Relaxed structures from a DFT study of interstitial C near the interface of SiO2 on 4H-SiC(11-20)

They can include metastable forms and reference structures, such as a clean host or a free molecule. Learned potentials proposed many of the starting structures, and made any amorphous part.

A periodic cell (C81H4O57Si106, charge -2), relaxed in HSE06:
248
Lattice="10.6618 0 0 0 10.0772 0 0.455 0.5969 26.1351" pbc="T T T"
Si 2.805 0.178 0.603
C 2.838 2.114 0.594
C 8.107 2.102 0.59
Si 6.347 2.818 0.729
C 6.373 4.69 0.749
Si 4.621 5.246 0.712
C 4.591 7.133 0.665
C 1.075 9.53 0.74
Si 8.106 0.237 0.821
Si 1.038 2.668 0.786
C 0.944 4.56 0.81
Si 9.912 5.361 0.771
C 10.065 7.229 0.782
Si 6.391 7.702 0.803
C 6.395 9.593 0.772
Si 1.188 7.687 0.871
Si 9.017 2.758 2.144
Si 0.132 0.195 2.224
Si 5.451 0.218 2.238
Si 3.72 2.716 2.179
C 3.706 4.6 2.24
Si 3.738 7.757 2.24
C 3.676 9.663 2.203
C 0.124 2.083 2.275
C 5.479 2.104 2.269
C 9.026 4.65 2.276
Si 1.931 5.201 2.286
Si 7.251 5.281 2.268
Si 9.059 7.791 2.268
C 9.033 9.675 2.301
C 2.004 7.071 2.374
C 7.284 7.164 2.359
Si 2.803 0.208 3.741
C 2.802 2.101 3.741
C 8.139 2.123 3.742
Si 8.133 0.231 3.793
Si 1.02 2.715 3.789
Si 6.359 2.733 3.778
C 1.027 4.597 3.821
C 6.362 4.618 3.804
Si 4.593 5.242 3.77
Si 9.918 5.245 3.796
C 4.62 7.144 3.787
C 9.939 7.142 3.812
Si 1.052 7.753 3.816
Si 6.386 7.78 3.828
C 1.038 9.643 3.772
C 6.358 9.666 3.789
Si 0.139 0.203 5.302
Si 5.466 0.216 5.304
C 0.133 2.094 5.328
C 5.466 2.106 5.323
Si 3.69 2.725 5.281
Si 9.021 2.73 5.289
C 3.696 4.614 5.313
C 9.027 4.616 5.332
Si 1.923 5.24 5.327
Si 7.252 5.248 5.32
C 1.935 7.135 5.35
Si 3.706 7.764 5.3
Si 9.037 7.767 5.323
C 3.693 9.655 5.295
C 9.024 9.658 5.326
C 7.268 7.142 5.354
Si 2.801 0.207 6.823
Si 8.132 0.21 6.844
C 2.798 2.1 6.827
C 8.129 2.103 6.84
Si 6.353 2.727 6.845
Si 4.588 5.244 6.837
Si 9.919 5.246 6.849
C 4.595 7.139 6.836
C 1.027 9.652 6.848
C 6.356 9.656 6.845
Si 1.022 2.723 6.851
C 1.03 4.611 6.866
C 6.361 4.614 6.857
C 9.928 7.14 6.859
Si 1.038 7.763 6.857
Si 6.368 7.767 6.851
Si 5.463 0.208 8.365
Si 10.794 0.208 8.377
C 5.46 2.101 8.384
C 10.79 2.101 8.398
Si 3.684 2.723 8.357
Si 9.016 2.726 8.375
C 3.696 4.611 8.376
C 9.028 4.614 8.383
Si 1.923 5.243 8.387
Si 7.254 5.246 8.375
C 1.929 7.139 8.388
C 7.262 7.139 8.376
Si 3.702 7.762 8.354
Si 9.034 7.765 8.377
C 3.688 9.651 8.364
C 9.02 9.654 8.38
C 2.787 2.094 9.886
C 8.121 2.1 9.916
Si 1.015 2.724 9.936
Si 6.346 2.724 9.917
C 1.035 4.611 9.927
C 6.365 4.611 9.91
Si 4.591 5.24 9.902
Si 9.924 5.243 9.904
C 4.6 7.133 9.873
C 9.933 7.138 9.906
Si 1.039 7.765 9.91
Si 6.373 7.764 9.887
C 1.016 9.657 9.917
C 6.349 9.653 9.898
Si 2.791 10.28 9.892
Si 8.125 10.283 9.905
Si 3.669 2.716 11.41
C 3.701 4.597 11.436
C 9.041 4.612 11.435
Si 7.265 5.243 11.429
C 1.936 7.137 11.432
C 7.291 7.137 11.396
Si 3.707 7.749 11.389
Si 9.058 7.767 11.435
C 3.679 9.64 11.424
C 9.01 9.655 11.437
Si 5.443 10.29 11.418
C 5.445 2.102 11.455
C 10.773 2.114 11.499
Si 9.004 2.724 11.451
Si 1.936 5.242 11.454
Si 10.781 10.292 11.454
C 4.659 7.07 12.841
C 2.733 2.073 12.886
Si 9.961 5.259 12.947
Si 6.39 7.775 12.886
C 6.308 9.666 12.935
Si 2.757 10.271 12.95
C 8.09 2.078 12.985
Si 6.336 2.724 13.004
C 6.386 4.604 12.972
C 1.089 4.651 13.024
Si 4.606 5.195 12.973
C 9.963 7.142 12.973
Si 1.077 7.775 12.978
C 0.996 9.652 12.981
Si 8.088 10.258 12.967
Si 1.016 2.753 13.051
Si 3.852 7.724 14.322
Si 3.571 2.642 14.404
Si 8.984 2.754 14.444
C 9.045 4.632 14.447
Si 7.303 5.337 14.434
C 7.27 7.193 14.402
C 3.704 9.564 14.424
C 8.991 9.582 14.447
C 5.353 2.088 14.517
C 2.082 7.235 14.479
Si 9.027 7.723 14.496
Si 10.704 10.233 14.498
Si 5.427 10.273 14.5
C 10.73 2.057 14.592
C 3.737 4.539 14.561
Si 2.001 5.361 14.567
H 8.501 9.949 15.355
H 2.882 2.129 15.603
O 4.758 7.308 15.636
O 3.062 9.515 15.733
O 6.186 9.527 15.733
O 5.479 2.719 15.819
O 6.465 5.027 15.785
O 0.965 5.077 15.783
O 9.697 6.927 15.809
Si 6.286 7.883 15.831
O 0.572 9.452 15.83
Si 10.019 5.321 15.894
Si 1.814 8.416 15.929
O 0.341 2.434 15.985
O 8.47 2.358 15.963
Si 5.024 4.317 15.956
Si 9.697 2.795 16.969
O 9.627 4.423 17.194
O 6.982 7.55 17.197
O 1.776 7.565 17.278
O 4.483 4.678 17.405
O 9.694 2.047 18.361
Si 7.209 8.002 18.744
O 8.652 8.744 18.735
Si 1.829 7.805 18.892
Si 4.603 4.235 18.953
O 3.704 2.921 19.087
O 3.373 8.199 19.116
O 5.966 8.964 19.141
O 0.678 8.891 19.176
O 6.108 3.924 19.378
O 4.05 0.492 19.546
O 7.055 6.614 19.511
O 1.611 6.476 19.79
Si 9.836 8.969 19.846
Si 4.521 9.074 19.827
O 3.947 5.353 19.883
Si 9.386 1.923 19.964
Si 3.393 1.782 20.166
O 1.795 1.773 20.339
O 7.873 2.338 20.28
O 9.687 10.491 20.396
Si 7.013 3.64 20.699
O 10.285 2.99 20.776
Si 2.631 5.67 20.766
O 9.864 7.782 20.913
O 7.862 4.911 21.138
Si 7.39 6.491 21.128
O 1.875 4.322 21.249
Si 1.127 2.88 21.316
O 4.511 8.747 21.403
C 8.538 7.785 21.535
O 3.913 2.017 21.664
O 5.912 6.618 21.91
O 6.086 3.302 21.961
O 3.223 6.522 22.014
Si 4.576 7.408 22.321
Si 5.087 2.318 22.712
O 1.19 2.314 22.836
O 5.804 0.965 23.159
Si 8.491 7.994 23.286
O 7.521 9.243 23.717
O 7.827 6.579 23.791
O 4.487 7.87 23.888
O 8.104 1.829 24.028
O 4.474 3.018 24.015
O 10.021 3.607 24.032
O 9.959 8.298 24.027
Si 7.037 0.606 24.139
Si 0.879 3.124 24.193
O 2.179 4.101 24.409
O 7.579 4.317 24.628
Si 8.657 3.148 24.808
Si 3.62 3.746 25.144
Si 7.86 5.89 25.28
Si 4.004 8.354 25.351
Si 10.239 8.97 25.447
O 0.953 9.917 25.54
O 3.849 9.99 25.465
O 6.367 0.595 25.644
O 4.292 5.166 25.562
O 0.801 2.452 25.67
O 9.456 5.572 25.654
O 2.518 7.745 25.712
O 9.163 10.153 25.668
H 5.92 2.938 25.807
O 7.782 7.553 25.883
H 1.913 5.553 26.068

A periodic cell (C81H4O57Si106, charge +1, net moment 1 μB), relaxed in HSE06:
248
Lattice="10.6618 0 0 0 10.0772 0 0.455 0.5969 26.1351" pbc="T T T"
C 8.101 2.107 0.541
Si 2.808 0.148 0.644
C 2.822 2.071 0.602
C 6.42 9.51 0.646
Si 8.12 0.203 0.741
Si 4.574 5.178 0.748
C 4.557 7.067 0.686
C 10.054 7.22 0.747
Si 6.348 7.612 0.697
Si 1.02 2.63 0.783
Si 6.328 2.717 0.795
C 0.94 4.527 0.796
Si 9.93 5.348 0.81
C 1.088 9.512 0.773
C 6.339 4.586 0.853
Si 1.181 7.666 0.912
Si 5.451 0.139 2.186
Si 0.133 0.166 2.244
Si 3.696 2.659 2.203
Si 9.022 2.723 2.154
C 7.278 7.099 2.241
Si 9.052 7.766 2.25
C 3.679 9.609 2.209
C 9.022 9.652 2.242
C 0.118 2.049 2.271
C 5.46 2.026 2.273
C 3.686 4.542 2.257
C 9.032 4.615 2.284
Si 1.915 5.154 2.307
Si 7.255 5.217 2.339
Si 3.723 7.706 2.273
C 1.988 7.024 2.387
C 2.793 2.051 3.749
C 8.133 2.081 3.727
C 6.361 9.608 3.738
Si 2.802 0.161 3.761
Si 8.13 0.189 3.771
Si 1.013 2.673 3.805
Si 6.351 2.674 3.796
C 1.02 4.554 3.83
C 6.351 4.564 3.83
Si 4.582 5.192 3.797
Si 9.916 5.207 3.821
C 4.618 7.091 3.788
C 9.921 7.108 3.791
Si 1.04 7.713 3.837
Si 6.384 7.725 3.781
C 1.031 9.602 3.775
Si 0.135 0.162 5.316
Si 5.466 0.161 5.293
C 0.128 2.052 5.33
C 5.463 2.052 5.321
Si 3.686 2.676 5.299
Si 9.018 2.687 5.298
C 3.69 4.566 5.325
C 9.021 4.574 5.338
Si 1.917 5.197 5.348
Si 7.247 5.201 5.348
C 7.26 7.097 5.317
Si 3.703 7.717 5.317
Si 9.028 7.728 5.323
C 3.692 9.606 5.298
C 9.017 9.618 5.304
C 1.927 7.091 5.355
Si 2.799 0.162 6.839
Si 8.129 0.167 6.842
C 2.795 2.055 6.835
C 8.126 2.06 6.837
C 4.59 7.094 6.845
Si 6.363 7.722 6.844
C 6.354 9.609 6.832
Si 1.019 2.68 6.865
Si 6.35 2.68 6.857
C 1.025 4.568 6.876
C 6.355 4.569 6.871
Si 4.583 5.2 6.859
Si 9.915 5.204 6.865
C 9.92 7.1 6.854
Si 1.032 7.721 6.873
C 1.023 9.61 6.852
C 5.458 2.057 8.39
C 10.788 2.059 8.404
Si 3.682 2.68 8.373
Si 9.014 2.684 8.381
C 3.692 4.568 8.391
C 9.023 4.572 8.391
Si 1.919 5.201 8.404
Si 7.25 5.203 8.394
C 1.924 7.097 8.399
C 7.255 7.097 8.374
Si 3.697 7.719 8.373
Si 9.028 7.724 8.383
C 3.686 9.607 8.375
C 9.016 9.613 8.377
Si 5.46 10.241 8.372
Si 10.791 10.244 8.388
C 2.786 2.053 9.899
C 8.119 2.06 9.918
Si 1.014 2.685 9.945
Si 6.344 2.682 9.928
C 1.031 4.572 9.942
C 6.361 4.57 9.929
Si 4.587 5.199 9.922
Si 9.92 5.204 9.916
C 4.595 7.092 9.894
C 9.927 7.098 9.914
Si 1.034 7.725 9.926
Si 6.368 7.723 9.899
C 1.014 9.616 9.927
C 6.347 9.612 9.908
Si 2.79 10.238 9.909
Si 8.123 10.243 9.908
Si 3.667 2.676 11.425
C 9.036 4.574 11.447
C 7.284 7.099 11.421
Si 3.703 7.71 11.414
Si 9.053 7.731 11.444
C 3.677 9.6 11.447
C 9.007 9.617 11.443
Si 5.44 10.25 11.435
C 5.442 2.063 11.469
C 10.772 2.076 11.506
Si 9.003 2.686 11.451
C 3.697 4.558 11.458
Si 1.933 5.206 11.471
Si 7.26 5.203 11.451
C 1.932 7.099 11.455
Si 10.781 10.255 11.463
C 2.734 2.034 12.907
C 4.65 7.033 12.883
Si 6.381 7.739 12.912
C 8.081 2.042 12.982
Si 6.329 2.684 13.016
C 1.085 4.618 13.046
C 6.378 4.566 13.006
Si 4.599 5.156 12.995
Si 9.955 5.226 12.954
C 9.959 7.108 12.988
Si 1.075 7.741 12.998
C 0.997 9.616 12.999
C 6.302 9.628 12.966
Si 2.761 10.232 12.975
Si 8.083 10.223 12.968
Si 1.016 2.72 13.052
Si 3.568 2.599 14.424
Si 8.975 2.725 14.423
C 7.268 7.159 14.45
Si 3.85 7.686 14.369
C 5.356 2.049 14.545
C 9.038 4.606 14.461
Si 7.291 5.298 14.467
C 2.073 7.207 14.527
Si 9.027 7.699 14.5
C 3.708 9.526 14.472
C 8.986 9.554 14.451
Si 5.434 10.235 14.537
Si 10.695 10.215 14.493
C 10.72 2.035 14.58
C 3.73 4.501 14.593
Si 1.993 5.326 14.589
H 8.493 9.934 15.352
H 2.888 2.086 15.63
O 4.76 7.275 15.707
O 5.503 2.693 15.841
O 6.448 5.027 15.843
O 0.96 5.066 15.819
O 9.682 6.917 15.839
O 3.059 9.48 15.786
O 6.195 9.485 15.796
O 8.456 2.333 15.949
Si 10.014 5.309 15.89
Si 6.288 7.843 15.86
Si 1.783 8.415 15.945
O 0.556 9.465 15.85
O 0.338 2.429 15.97
Si 5.016 4.276 15.973
Si 9.689 2.803 16.914
O 9.605 4.418 17.198
O 6.976 7.559 17.322
O 4.459 4.585 17.449
O 1.652 7.646 17.361
O 9.673 2.065 18.325
Si 7.208 8.195 18.756
Si 4.593 4.361 19.023
Si 1.68 7.836 18.952
O 8.554 9.03 18.99
O 3.222 8.186 19.266
O 4.02 2.935 19.429
O 5.868 8.777 19.358
O 0.558 8.938 19.358
O 6.145 4.445 19.511
O 8.719 6.083 19.487
O 3.98 0.472 19.59
O 3.77 5.481 19.816
Si 9.345 2.171 19.892
O 1.391 6.53 19.873
C 7.826 6.698 19.921
Si 4.375 9.053 19.936
Si 9.809 9.298 20.031
O 7.788 2.492 20.145
O 1.757 1.941 20.249
Si 3.36 1.764 20.283
O 9.705 0.736 20.51
O 10.235 3.259 20.673
Si 6.841 3.635 20.736
Si 2.495 5.739 20.768
Si 1.044 2.98 21.276
O 1.846 4.38 21.315
O 9.59 8.429 21.367
O 4.454 8.743 21.51
O 7.694 4.703 21.613
O 5.737 3.129 21.747
O 3.678 1.696 21.863
Si 7.258 6.206 21.858
O 3.06 6.58 22.04
O 5.716 6.52 22.064
Si 4.385 7.42 22.426
Si 4.954 2.131 22.733
O 1.018 2.353 22.77
O 8.22 6.965 22.857
Si 9.008 8.394 22.874
O 5.885 0.877 23.051
O 7.955 9.554 23.18
Si 7.185 0.657 23.988
O 8.056 2.025 23.956
O 4.439 7.847 23.961
O 10.197 8.354 23.954
O 4.52 2.889 24.066
O 10.026 3.755 24.057
Si 0.858 3.148 24.172
O 2.227 4.029 24.354
O 7.594 4.567 24.474
Si 8.641 3.295 24.785
Si 3.631 3.664 25.157
Si 3.969 8.34 25.426
Si 10.319 8.997 25.437
O 6.478 10.467 25.436
O 7.455 7.399 25.5
O 3.877 9.975 25.502
O 9.14 10.106 25.541
O 0.766 2.461 25.637
O 4.33 5.083 25.553
Si 7.78 5.78 25.568
O 0.971 9.973 25.567
O 9.389 5.632 25.707
O 2.475 7.743 25.721
H 6.015 2.894 25.756
H 1.92 5.525 26.061

A periodic cell (C80H4O57Si106), relaxed in r2SCAN:
247
Lattice="10.6618 0 0 0 10.0772 0 0.455 0.5969 26.1351" pbc="T T T"
C 2.728 2.07 0.532
Si 2.764 0.143 0.621
C 8.144 2.094 0.648
C 6.374 9.568 0.642
Si 0.941 2.658 0.743
Si 6.355 2.753 0.7
C 0.86 4.537 0.739
C 6.32 4.62 0.747
Si 4.541 5.202 0.712
Si 9.831 5.346 0.748
C 4.521 7.091 0.676
Si 6.301 7.685 0.706
Si 8.083 0.173 0.826
C 10.002 7.209 0.769
C 1.043 9.517 0.779
Si 1.129 7.667 0.917
Si 5.402 0.186 2.16
C 0.086 2.061 2.247
C 5.429 2.076 2.187
Si 3.645 2.684 2.158
Si 8.998 2.744 2.225
C 3.636 4.564 2.217
C 7.226 7.126 2.24
C 3.636 9.634 2.195
Si 0.095 0.171 2.252
C 8.982 4.632 2.264
Si 1.86 5.172 2.273
Si 7.205 5.239 2.283
Si 3.681 7.725 2.26
Si 9.008 7.761 2.269
C 8.992 9.644 2.292
C 1.945 7.039 2.385
C 2.762 2.073 3.719
C 8.085 2.098 3.745
C 6.311 9.64 3.719
Si 2.764 0.181 3.751
Si 8.084 0.203 3.796
Si 0.985 2.694 3.789
Si 6.3 2.704 3.759
C 0.975 4.572 3.801
C 6.302 4.59 3.782
Si 4.529 5.215 3.773
Si 9.87 5.229 3.807
C 4.569 7.115 3.777
C 9.88 7.122 3.801
Si 0.998 7.729 3.838
Si 6.334 7.75 3.777
C 0.994 9.621 3.775
Si 5.419 0.188 5.283
Si 10.753 0.184 5.318
C 5.419 2.081 5.289
C 10.748 2.076 5.308
Si 3.643 2.703 5.283
Si 8.972 2.712 5.309
C 3.644 4.591 5.303
C 8.974 4.597 5.321
Si 1.871 5.22 5.334
Si 7.197 5.228 5.322
C 7.211 7.124 5.307
Si 3.657 7.742 5.313
Si 8.982 7.749 5.33
C 3.647 9.631 5.286
C 8.973 9.639 5.315
C 1.882 7.114 5.35
Si 2.754 0.189 6.834
C 2.75 2.083 6.815
C 8.08 2.087 6.835
Si 6.304 2.71 6.842
C 6.309 4.597 6.845
Si 4.535 5.228 6.848
C 4.543 7.122 6.835
Si 6.315 7.75 6.842
C 0.978 9.636 6.847
C 6.307 9.639 6.818
Si 8.082 0.193 6.851
Si 0.974 2.707 6.856
C 0.978 4.595 6.858
Si 9.866 5.231 6.86
C 9.873 7.125 6.853
Si 0.986 7.747 6.874
Si 5.413 0.194 8.366
Si 10.744 0.196 8.391
C 5.411 2.089 8.37
C 10.741 2.09 8.389
Si 3.635 2.711 8.365
Si 8.967 2.715 8.384
C 3.644 4.599 8.375
C 8.976 4.602 8.38
Si 1.87 5.231 8.4
Si 7.201 5.234 8.386
C 1.876 7.127 8.392
C 7.207 7.128 8.365
Si 3.65 7.75 8.373
Si 8.98 7.754 8.389
C 3.638 9.638 8.363
C 8.969 9.642 8.377
C 2.738 2.087 9.884
C 8.071 2.093 9.91
Si 0.965 2.717 9.942
Si 6.296 2.717 9.922
C 0.983 4.604 9.93
C 6.313 4.604 9.914
Si 4.538 5.233 9.919
Si 9.871 5.238 9.918
C 4.546 7.126 9.886
C 9.878 7.132 9.911
Si 0.986 7.758 9.93
Si 6.32 7.756 9.901
C 0.965 9.649 9.921
C 6.298 9.646 9.892
Si 2.741 10.271 9.908
Si 8.074 10.275 9.917
Si 3.619 2.713 11.422
C 3.649 4.594 11.447
C 8.987 4.611 11.441
C 1.883 7.135 11.448
C 7.234 7.136 11.413
Si 3.656 7.745 11.42
C 3.627 9.636 11.435
C 8.956 9.653 11.444
Si 5.392 10.285 11.43
C 5.393 2.099 11.452
C 10.723 2.111 11.492
Si 8.953 2.723 11.454
Si 1.883 5.242 11.473
Si 7.21 5.241 11.451
Si 9.004 7.767 11.454
Si 10.729 10.288 11.47
C 2.682 2.072 12.893
C 4.602 7.072 12.879
Si 6.337 7.775 12.924
C 6.254 9.666 12.942
C 8.032 2.082 12.973
Si 6.281 2.728 13.012
Si 0.966 2.759 13.05
C 6.33 4.607 12.996
C 1.033 4.656 13.038
Si 4.55 5.197 12.998
Si 9.904 5.268 12.963
C 9.909 7.15 12.988
Si 1.026 7.777 13.007
C 0.941 9.652 12.995
Si 2.702 10.27 12.971
Si 8.031 10.261 12.985
Si 3.514 2.64 14.421
Si 8.923 2.768 14.423
C 7.217 7.198 14.447
Si 3.815 7.722 14.385
C 3.655 9.563 14.441
C 5.296 2.088 14.518
C 8.989 4.647 14.457
Si 7.243 5.344 14.476
C 2.032 7.241 14.518
Si 8.971 7.738 14.521
C 8.932 9.594 14.468
Si 10.643 10.246 14.513
Si 5.375 10.277 14.517
C 10.669 2.067 14.562
C 3.676 4.54 14.583
Si 1.943 5.365 14.599
H 8.446 9.963 15.384
H 2.818 2.114 15.61
O 4.732 7.312 15.703
O 6.128 9.536 15.736
O 5.428 2.724 15.835
O 6.398 5.045 15.837
O 0.908 5.087 15.818
O 9.659 6.95 15.83
O 3.015 9.52 15.776
O 8.39 2.374 15.928
Si 9.959 5.338 15.913
Si 6.271 7.906 15.914
O 0.517 9.484 15.855
O 0.283 2.468 15.959
Si 4.959 4.314 15.978
Si 1.751 8.436 15.958
Si 9.619 2.81 16.921
O 9.537 4.435 17.198
O 1.683 7.614 17.334
O 7.015 7.703 17.305
O 4.361 4.619 17.432
O 7.526 10.294 18.227
O 9.711 2.061 18.299
Si 7.281 8.806 18.55
Si 1.708 7.789 18.944
Si 4.615 4.331 18.992
O 4.102 2.856 19.337
O 3.243 8.127 19.269
O 0.573 8.873 19.309
O 6.176 4.466 19.369
O 8.594 8.17 19.373
O 5.935 8.437 19.464
O 4.163 10.431 19.615
Si 9.208 1.94 19.816
O 1.399 6.444 19.818
O 3.769 5.362 19.879
Si 4.495 8.893 19.936
Si 9.793 8.998 20.049
Si 3.524 1.665 20.225
O 1.902 1.776 20.233
O 7.771 2.562 20.187
O 9.46 0.467 20.36
Si 6.93 3.836 20.649
O 10.224 2.917 20.665
Si 2.452 5.642 20.755
Si 1.066 2.801 21.155
O 1.754 4.269 21.259
O 7.771 4.981 21.43
O 4.408 8.624 21.541
O 10.035 8.441 21.56
O 3.888 1.739 21.807
O 5.83 3.428 21.775
O 2.974 6.46 22.071
O 5.622 6.345 22.232
Si 4.328 7.295 22.43
Si 7.144 5.938 22.561
O 1.083 2.264 22.728
Si 5.122 2.295 22.654
O 8.09 7.198 22.729
Si 9.1 8.416 22.841
O 6.174 1.145 23.01
O 8.184 9.701 23.177
Si 7.377 0.742 23.99
O 4.554 2.91 24.038
Si 0.909 3.245 23.962
O 10.075 3.895 23.963
O 4.35 7.798 23.971
O 8.387 2.038 24.137
O 7.179 5.26 24.067
O 10.142 8.222 24.077
O 2.243 4.042 24.328
Si 9.346 2.907 25.084
Si 3.652 3.66 25.109
Si 7.676 5.937 25.441
Si 3.918 8.336 25.4
O 6.524 10.543 25.392
O 0.489 2.554 25.514
O 4.282 5.094 25.541
O 7.487 7.568 25.536
Si 10.28 8.972 25.466
O 3.847 9.98 25.488
H 6.135 2.917 25.614
O 9.26 5.579 25.649
O 0.928 9.984 25.554
O 9.137 10.117 25.629
O 2.423 7.747 25.735
H 1.848 5.531 26.008
